Relaxed structures: Im-3m K(100) on Pmc21 InGaN2(010) [wurtzite (10-10)]

3 cells of K(100) on 5 of InGaN2(010), with [001] along [001]; the film is strained by +5.0% and +2.8% in the plane and −5.2% along its normal. The learned potential PET-MAD placed the film on the substrate, for up to three pairs of terminations. DFT then relaxed up to 6 Å on each side of the interface, with the rest of the substrate held and the rest of the film rigid, and the same atoms of each slab alone.

The interface (Ga40In40K15N80), relaxed in r2SCAN+rVV10:
175
Lattice="0 5.4497 0 -16.7056 0 0 0 0 48" pbc="T T F"
N -13.363 3.218 7.434
N -10.022 3.218 7.434
N -6.681 3.218 7.434
N -3.34 3.218 7.434
N 0.001 3.218 7.434
In -13.365 5.247 7.66
In -10.024 5.247 7.66
In -6.683 5.247 7.66
In -3.342 5.247 7.66
In -0.001 5.247 7.66
Ga -15.033 2.714 8.273
Ga -11.692 2.714 8.273
Ga -8.351 2.714 8.273
Ga -5.01 2.714 8.273
Ga -1.669 2.714 8.273
N -15.036 0.776 8.475
N -11.695 0.776 8.475
N -8.354 0.776 8.475
N -5.013 0.776 8.475
N -1.672 0.776 8.475
N -15.036 3.503 10.126
N -11.694 3.503 10.126
N -8.353 3.503 10.126
N -5.012 3.503 10.126
N -1.671 3.503 10.126
Ga -15.035 5.433 10.298
Ga -11.694 5.433 10.298
Ga -8.353 5.433 10.298
Ga -5.011 5.433 10.298
Ga -1.67 5.433 10.298
N -13.364 0.567 11.15
N -10.023 0.567 11.15
N -6.682 0.567 11.15
N -3.341 0.567 11.15
N 0 0.567 11.15
In -13.364 2.741 11.195
In -10.023 2.741 11.195
In -6.682 2.741 11.195
In -3.341 2.741 11.195
In 0 2.741 11.195
In -13.364 5.449 13.232
In -10.023 5.449 13.232
In -6.682 5.449 13.232
In -3.341 5.449 13.232
In 0 5.449 13.232
N -13.364 3.278 13.298
N -10.023 3.278 13.298
N -6.682 3.278 13.298
N -3.341 3.278 13.298
N 0 3.278 13.298
Ga -15.035 2.717 14.207
Ga -11.694 2.717 14.207
Ga -8.353 2.717 14.207
Ga -5.012 2.717 14.207
Ga -1.671 2.717 14.207
N -15.035 0.774 14.305
N -11.694 0.774 14.305
N -8.353 0.774 14.305
N -5.012 0.774 14.305
N -1.671 0.774 14.305
N -15.035 3.499 15.983
N -11.694 3.499 15.983
N -8.353 3.499 15.983
N -5.012 3.499 15.983
N -1.671 3.499 15.983
Ga -15.035 5.442 16.082
Ga -11.694 5.442 16.082
Ga -8.353 5.442 16.082
Ga -5.012 5.442 16.082
Ga -1.671 5.442 16.082
N -13.364 0.553 16.991
N -10.023 0.553 16.991
N -6.682 0.553 16.991
N -3.341 0.553 16.991
N 0 0.553 16.991
In -13.364 2.724 17.057
In -10.023 2.724 17.057
In -6.682 2.724 17.057
In -3.341 2.724 17.057
In 0 2.724 17.057
N -13.364 3.278 19.146
N -10.023 3.278 19.146
N -6.682 3.278 19.146
N -3.341 3.278 19.146
N 0 3.278 19.146
In -13.364 5.449 19.08
In -10.023 5.449 19.08
In -6.682 5.449 19.08
In -3.341 5.449 19.08
In 0 5.449 19.08
Ga -15.035 2.717 20.055
Ga -11.694 2.717 20.055
Ga -8.353 2.717 20.055
Ga -5.012 2.717 20.055
Ga -1.671 2.717 20.055
N -15.035 0.774 20.154
N -11.694 0.774 20.154
N -8.353 0.774 20.154
N -5.012 0.774 20.154
N -1.671 0.774 20.154
N -15.035 3.499 21.831
N -11.694 3.499 21.831
N -8.353 3.499 21.831
N -5.012 3.499 21.831
N -1.671 3.499 21.831
Ga -15.035 5.442 21.93
Ga -11.694 5.442 21.93
Ga -8.353 5.442 21.93
Ga -5.012 5.442 21.93
Ga -1.671 5.442 21.93
N -13.364 0.553 22.839
N -10.023 0.553 22.839
N -6.682 0.553 22.839
N -3.341 0.553 22.839
N 0 0.553 22.839
In -13.364 2.724 22.905
In -10.023 2.724 22.905
In -6.682 2.724 22.905
In -3.341 2.724 22.905
In 0 2.724 22.905
In -13.361 0.003 24.928
In -10.026 0.003 24.928
In -3.341 0.006 24.923
In -16.701 5.447 24.929
In -6.686 5.447 24.929
N -13.359 3.284 24.99
N -10.029 3.284 24.99
N -6.68 3.276 25.008
N -3.341 3.288 24.986
N -0.002 3.276 25.008
Ga -15.016 2.715 25.877
Ga -11.694 2.716 25.897
Ga -8.371 2.715 25.877
Ga -4.984 2.716 25.899
Ga -1.698 2.716 25.899
N -15.031 0.777 26.001
N -11.694 0.78 25.995
N -8.356 0.777 26.001
N -5.016 0.777 25.985
N -1.666 0.777 25.985
N -15.004 3.504 27.681
N -11.694 3.511 27.667
N -8.383 3.504 27.68
N -4.964 3.499 27.689
N -1.718 3.499 27.689
Ga -15.011 0.01 27.792
Ga -11.694 0.016 27.785
Ga -8.376 0.01 27.792
Ga -4.969 0.007 27.769
Ga -1.712 0.007 27.77
In -6.668 2.609 28.54
In -0.013 2.608 28.538
N -16.702 0.499 28.747
N -6.685 0.499 28.746
N -3.341 0.534 28.715
N -13.36 0.514 28.761
N -10.028 0.514 28.762
In -13.337 2.688 28.784
In -10.05 2.688 28.78
In -3.341 2.722 28.975
K -5.002 0.09 30.801
K -1.68 0.097 30.804
K -11.694 0.148 30.875
K -15.017 0.198 30.917
K -8.37 0.209 30.918
K -3.362 2.793 33.349
K -11.716 0.005 35.48
K -6.147 0.005 35.48
K -0.579 0.005 35.48
K -14.499 2.724 37.989
K -8.931 2.724 37.989
K -3.362 2.724 37.989
K -11.715 0.004 40.499
K -6.146 0.004 40.499
K -0.578 0.004 40.499

The strained slab of Im-3m K(100) alone (K15), relaxed in r2SCAN+rVV10:
15
Lattice="0 5.4497 0 -16.7056 0 0 0 0 23.04" pbc="T T F"
K -0.572 0.013 6.538
K -11.703 0.004 6.565
K -6.104 0.022 6.554
K -14.505 2.736 9.05
K -8.924 2.738 9.045
K -3.362 2.731 9.057
K -11.721 0.02 11.483
K -6.153 0.02 11.483
K -0.584 0.02 11.483
K -14.504 2.74 13.992
K -8.936 2.74 13.992
K -3.367 2.74 13.992
K -11.72 0.019 16.502
K -6.151 0.019 16.502
K -0.583 0.019 16.502

The interface (Ga40In40K15N80), relaxed in r2SCAN+rVV10:
175
Lattice="0 5.4497 0 -16.7056 0 0 0 0 48" pbc="T T F"
N -15.035 3.511 7.455
N -11.694 3.511 7.455
N -8.353 3.511 7.455
N -5.012 3.511 7.455
N -1.671 3.511 7.455
Ga -15.038 5.277 7.821
Ga -11.697 5.277 7.821
Ga -8.356 5.277 7.821
Ga -5.015 5.277 7.821
Ga -1.673 5.277 7.821
N -13.368 0.595 8.404
N -10.026 0.595 8.404
N -6.685 0.595 8.404
N -3.344 0.595 8.404
N -0.003 0.595 8.404
In -13.364 2.744 8.403
In -10.023 2.744 8.403
In -6.681 2.744 8.403
In -3.34 2.744 8.403
In 0.001 2.744 8.403
N -13.366 3.261 10.566
N -10.025 3.261 10.566
N -6.684 3.261 10.566
N -3.343 3.261 10.566
N -0.002 3.261 10.566
In -13.367 5.421 10.556
In -10.026 5.421 10.556
In -6.685 5.421 10.556
In -3.344 5.421 10.556
In -0.003 5.421 10.556
Ga -15.036 2.728 11.468
Ga -11.695 2.728 11.468
Ga -8.354 2.728 11.468
Ga -5.013 2.728 11.468
Ga -1.671 2.728 11.468
N -15.037 0.78 11.579
N -11.696 0.78 11.579
N -8.355 0.78 11.579
N -5.014 0.78 11.579
N -1.673 0.78 11.579
N -15.035 3.499 13.258
N -11.694 3.499 13.258
N -8.353 3.499 13.258
N -5.012 3.499 13.258
N -1.671 3.499 13.258
Ga -15.035 5.442 13.356
Ga -11.694 5.442 13.356
Ga -8.353 5.442 13.356
Ga -5.012 5.442 13.356
Ga -1.671 5.442 13.356
N -13.364 0.553 14.265
N -10.023 0.553 14.265
N -6.682 0.553 14.265
N -3.341 0.553 14.265
N 0 0.553 14.265
In -13.364 2.724 14.331
In -10.023 2.724 14.331
In -6.682 2.724 14.331
In -3.341 2.724 14.331
In 0 2.724 14.331
N -13.364 3.278 16.42
N -10.023 3.278 16.42
N -6.682 3.278 16.42
N -3.341 3.278 16.42
N 0 3.278 16.42
In -13.364 5.449 16.355
In -10.023 5.449 16.355
In -6.682 5.449 16.355
In -3.341 5.449 16.355
In 0 5.449 16.355
Ga -15.035 2.717 17.329
Ga -11.694 2.717 17.329
Ga -8.353 2.717 17.329
Ga -5.012 2.717 17.329
Ga -1.671 2.717 17.329
N -15.035 0.774 17.428
N -11.694 0.774 17.428
N -8.353 0.774 17.428
N -5.012 0.774 17.428
N -1.671 0.774 17.428
N -15.035 3.499 19.106
N -11.694 3.499 19.106
N -8.353 3.499 19.106
N -5.012 3.499 19.106
N -1.671 3.499 19.106
Ga -15.035 5.442 19.205
Ga -11.694 5.442 19.205
Ga -8.353 5.442 19.205
Ga -5.012 5.442 19.205
Ga -1.671 5.442 19.205
N -13.364 0.553 20.114
N -10.023 0.553 20.114
N -6.682 0.553 20.114
N -3.341 0.553 20.114
N 0 0.553 20.114
In -13.364 2.724 20.179
In -10.023 2.724 20.179
In -6.682 2.724 20.179
In -3.341 2.724 20.179
In 0 2.724 20.179
In -13.364 5.449 22.203
In -10.023 5.449 22.203
In -6.682 5.449 22.203
In -3.341 5.449 22.203
In 0 5.449 22.203
N -13.364 3.278 22.269
N -10.023 3.278 22.269
N -6.682 3.278 22.269
N -3.341 3.278 22.269
N 0 3.278 22.269
Ga -15.035 2.717 23.178
Ga -11.694 2.717 23.178
Ga -8.353 2.717 23.178
Ga -5.012 2.717 23.178
Ga -1.671 2.717 23.178
N -15.035 0.774 23.277
N -11.694 0.774 23.277
N -8.353 0.774 23.277
N -5.012 0.774 23.277
N -1.671 0.774 23.277
Ga -15.037 0.002 25.046
N -15.036 3.506 24.957
N -11.705 3.499 24.959
N -8.353 3.504 24.953
N -5.007 3.506 24.952
N -1.665 3.498 24.958
Ga -4.998 0 25.054
Ga -11.696 5.444 25.054
Ga -8.361 5.448 25.054
Ga -1.672 5.444 25.055
N -13.363 0.556 25.943
N -0.002 0.557 25.942
N -10.023 0.532 25.992
N -3.342 0.534 25.992
N -6.682 0.553 25.95
In -16.688 2.724 26.036
In -13.388 2.723 26.037
In -10.028 2.699 25.972
In -6.674 2.719 25.985
In -3.341 2.702 25.991
In -6.667 0.019 28.04
In -16.671 5.447 28.03
In -13.404 5.446 28.031
N -10.007 3.255 28.146
N -6.684 3.294 28.137
N -3.362 3.257 28.146
In -10.017 5.417 28.121
In -3.354 5.421 28.125
N -13.362 3.273 28.176
N -0.001 3.273 28.177
Ga -11.716 2.515 28.686
Ga -1.657 2.518 28.674
Ga -8.329 2.536 28.781
Ga -5.031 2.59 28.948
N -15.036 0.681 29.155
N -11.696 0.731 29.174
N -8.334 0.726 29.204
N -5.029 0.726 29.204
N -1.667 0.736 29.173
Ga -15.04 2.588 29.353
K -13.267 5.093 31.099
K -0.099 5.09 31.094
K -6.66 5.098 31.199
K -10.006 1.209 31.462
K -3.361 1.153 31.453
K -15.035 2.287 33.42
K -12.255 4.742 35.543
K -6.686 4.742 35.543
K -1.118 4.742 35.543
K -15.038 2.012 38.052
K -9.469 2.012 38.052
K -3.901 2.012 38.052
K -12.254 4.74 40.562
K -6.685 4.74 40.562
K -1.116 4.74 40.562
